Relaxed point defects in InTeMgAs (R3m)

Each is one defect in a periodic cell, named by the atoms that it adds and removes. Nearby atoms may have rearranged, and its site needn't be the most stable one. Unless it was free, the lattice is the bulk crystal's, which may come from another functional.

One In vacancy (As16In15Mg16Te16, net moment 0.3 μB), relaxed in r2SCAN+rVV10:
63
Lattice="8.7818 7.6052 0 -8.7818 7.6052 0 0 20.2806 14.6274" pbc="T T T"
In -2.13 3.886 0.008
In 2.278 11.484 0.017
In 4.435 7.627 0.062
In 0.028 15.239 0.052
Te 0.001 7.602 2.792
Te -6.535 11.424 2.836
Te -2.155 11.401 2.825
Te 2.135 11.436 2.903
Te 6.578 11.39 2.914
Te -4.358 15.216 2.933
Te -0.024 15.21 2.932
Te 4.408 15.207 2.858
Mg -2.175 8.87 3.93
Mg 2.18 8.87 3.922
Mg 2.204 16.492 3.911
Mg 0.019 20.272 3.924
Mg -4.34 12.658 3.99
Mg 4.369 12.676 3.97
Mg -0.05 12.698 4.102
Mg -2.188 16.473 4.117
Te -6.621 16.439 6.669
Te 2.157 16.452 6.658
Te 6.579 16.454 6.678
Te -0.089 20.17 6.69
Te -4.517 20.29 6.731
Te 4.37 20.265 6.758
Te -0.208 12.731 6.892
Te -2.253 16.295 6.902
Mg -0.035 17.633 7.848
Mg -4.432 17.739 7.795
Mg 4.351 17.697 7.772
Mg -2.257 21.518 7.774
Mg 2.098 21.486 7.765
Mg -0.003 25.337 7.798
Mg 2.062 13.97 7.859
Mg -2.426 13.827 8.366
As -2.196 21.506 10.378
As 2.149 21.524 10.36
As -4.368 25.339 10.363
As 4.368 25.323 10.386
As -0.034 25.393 10.39
As 0.07 17.614 10.501
As -6.653 21.694 10.51
In 4.543 22.637 10.913
In -2.248 26.892 10.932
In -2.219 18.956 11.204
In 2.25 19.009 11.204
In -0.022 22.84 11.197
In 2.166 26.632 11.198
As -0.007 30.419 11.224
In -4.335 22.849 11.254
As -2.178 26.673 13.695
As -4.314 30.403 13.682
As 0.102 30.473 13.742
As 0.041 22.841 13.885
As 2.255 26.635 13.873
As 6.622 26.646 13.883
As -6.541 26.681 13.891
As 4.459 30.452 13.929
In 0.016 27.879 14.532
In 2.293 24.072 14.563
In -4.314 27.931 14.623
In -2.177 31.695 14.552
